Relaxed structures: I4/mmm In(101) on I4/mcm SrS2(112)

10 cells of In(101) on 2 of SrS2(112), with [1-3-1] along [11-1]; the film is strained by +3.9% and +0.4% in the plane and −3.5% along its normal. The learned potential PET-MAD placed the film on the substrate, for up to three pairs of terminations. DFT then relaxed up to 6 Å on each side of the interface, with the rest of the substrate held and the rest of the film rigid, and the same atoms of each slab alone.

The interface (In50S56Sr28), relaxed in r2SCAN+rVV10:
134
Lattice="5.7617 0 0 0 17.2615 0 0 0 44.8" pbc="T T F"
S 4.644 6.473 6.727
S 4.644 15.104 6.727
S 3.701 1.102 7.45
S 3.706 3.219 7.45
Sr 0.785 4.351 7.544
Sr 0.781 8.599 7.546
S 3.701 9.733 7.45
S 3.706 11.85 7.45
Sr 0.785 12.982 7.544
Sr 0.781 17.229 7.546
S 3.04 6.478 8.092
S 3.04 15.109 8.092
S 1.259 2.158 9.623
S 1.259 10.789 9.623
Sr 3.385 0.006 10.307
Sr 3.382 4.313 10.306
S 0.512 5.419 10.33
S 0.517 7.526 10.33
Sr 3.385 8.637 10.307
Sr 3.382 12.944 10.306
S 0.512 14.05 10.33
S 0.517 16.156 10.33
S 5.45 2.159 11.036
S 5.45 10.79 11.036
S 3.808 6.473 12.484
S 3.808 15.104 12.484
Sr 0.14 0 13.181
S 3.021 1.106 13.181
S 3.021 3.209 13.181
Sr 0.14 4.315 13.181
Sr 0.14 8.631 13.181
S 3.021 9.737 13.181
S 3.021 11.84 13.181
Sr 0.14 12.946 13.181
S 2.234 6.473 13.877
S 2.234 15.104 13.877
S 0.576 2.158 15.344
S 0.576 10.788 15.344
Sr 2.67 0 16.04
Sr 2.67 4.315 16.04
S 5.551 5.422 16.04
S 5.551 7.524 16.04
Sr 2.67 8.631 16.04
Sr 2.67 12.946 16.04
S 5.551 14.053 16.04
S 5.551 16.155 16.04
S 4.763 2.158 16.737
S 4.763 10.788 16.737
S 3.106 6.473 18.203
S 3.106 15.104 18.203
Sr 5.199 0 18.899
S 2.319 1.106 18.899
S 2.319 3.209 18.899
Sr 5.199 4.315 18.899
Sr 5.199 8.631 18.899
S 2.319 9.737 18.899
S 2.319 11.84 18.899
Sr 5.199 12.946 18.899
S 1.531 6.473 19.596
S 1.531 15.104 19.596
S 5.631 2.16 21.069
S 5.631 10.786 21.069
Sr 1.974 4.308 21.752
S 4.861 5.417 21.75
S 4.861 7.529 21.75
Sr 1.974 8.638 21.752
Sr 1.96 12.961 21.751
S 4.835 14.05 21.752
S 4.835 16.158 21.752
Sr 1.96 17.246 21.751
S 4.055 2.133 22.478
S 4.055 10.813 22.479
S 2.438 6.473 23.835
S 2.333 15.103 23.926
S 1.581 1.067 24.548
S 1.582 11.879 24.548
S 1.567 3.163 24.621
Sr 4.503 4.269 24.607
Sr 4.503 8.677 24.607
S 1.567 9.783 24.622
Sr 4.491 13.011 24.626
Sr 4.489 17.197 24.626
S 0.734 6.473 25.087
S 0.717 15.105 25.394
In 1.639 12.996 27.387
In 1.633 17.214 27.386
In 1.691 3.269 27.579
In 1.671 6.476 27.639
In 1.693 9.681 27.58
In 4.568 1.619 27.72
In 4.571 11.34 27.723
In 4.09 15.112 27.703
In 4.545 4.868 28.002
In 4.547 8.09 28.004
In 5.576 13.421 30.185
In 5.576 16.794 30.186
In 2.668 1.217 30.376
In 5.656 2.927 30.42
In 5.659 10.025 30.421
In 2.67 11.731 30.378
In 2.569 15.104 30.392
In 2.637 4.704 30.493
In 5.679 6.475 30.465
In 2.638 8.242 30.493
In 0.661 1.298 33.007
In 3.542 3.025 33.007
In 0.661 4.751 33.007
In 3.542 6.477 33.007
In 0.661 8.203 33.007
In 3.542 9.929 33.007
In 0.661 11.655 33.007
In 3.542 13.381 33.007
In 0.661 15.108 33.007
In 3.542 16.834 33.007
In 4.485 1.274 35.548
In 1.604 3 35.548
In 4.485 4.726 35.548
In 1.604 6.452 35.548
In 4.485 8.178 35.548
In 1.604 9.905 35.548
In 4.485 11.631 35.548
In 1.604 13.357 35.548
In 4.485 15.083 35.548
In 1.604 16.809 35.548
In 2.537 1.272 38.194
In 5.418 2.998 38.194
In 2.537 4.724 38.194
In 5.418 6.45 38.194
In 2.537 8.176 38.194
In 5.418 9.902 38.194
In 2.537 11.628 38.194
In 5.418 13.355 38.194
In 2.537 15.081 38.194
In 5.418 16.807 38.194

The strained slab of I4/mmm In(101) alone (In50), relaxed in r2SCAN+rVV10:
50
Lattice="5.7617 0 0 0 17.2615 0 0 0 24" pbc="T T F"
In 4.589 1.312 6.76
In 1.71 3.038 6.759
In 4.593 4.765 6.761
In 1.712 6.49 6.76
In 4.593 8.216 6.76
In 1.711 9.942 6.758
In 4.59 11.668 6.759
In 1.709 13.396 6.761
In 4.59 15.121 6.763
In 1.709 16.846 6.762
In 2.654 1.299 9.425
In 5.539 3.025 9.425
In 2.662 4.75 9.425
In 5.544 6.478 9.426
In 2.662 8.203 9.425
In 5.54 9.93 9.424
In 2.655 11.654 9.424
In 5.533 13.381 9.425
In 2.651 15.107 9.425
In 5.532 16.835 9.426
In 0.698 1.306 11.995
In 3.578 3.032 11.995
In 0.698 4.758 11.995
In 3.578 6.484 11.995
In 0.698 8.21 11.995
In 3.578 9.937 11.995
In 0.698 11.663 11.995
In 3.578 13.389 11.995
In 0.698 15.115 11.995
In 3.578 16.841 11.995
In 4.521 1.281 14.537
In 1.64 3.007 14.537
In 4.521 4.733 14.537
In 1.64 6.46 14.537
In 4.521 8.186 14.537
In 1.64 9.912 14.537
In 4.521 11.638 14.537
In 1.64 13.364 14.537
In 4.521 15.09 14.537
In 1.64 16.816 14.537
In 2.573 1.279 17.182
In 5.454 3.005 17.182
In 2.573 4.731 17.182
In 5.454 6.457 17.182
In 2.573 8.183 17.182
In 5.454 9.91 17.182
In 2.573 11.636 17.182
In 5.454 13.362 17.182
In 2.573 15.088 17.182
In 5.454 16.814 17.182
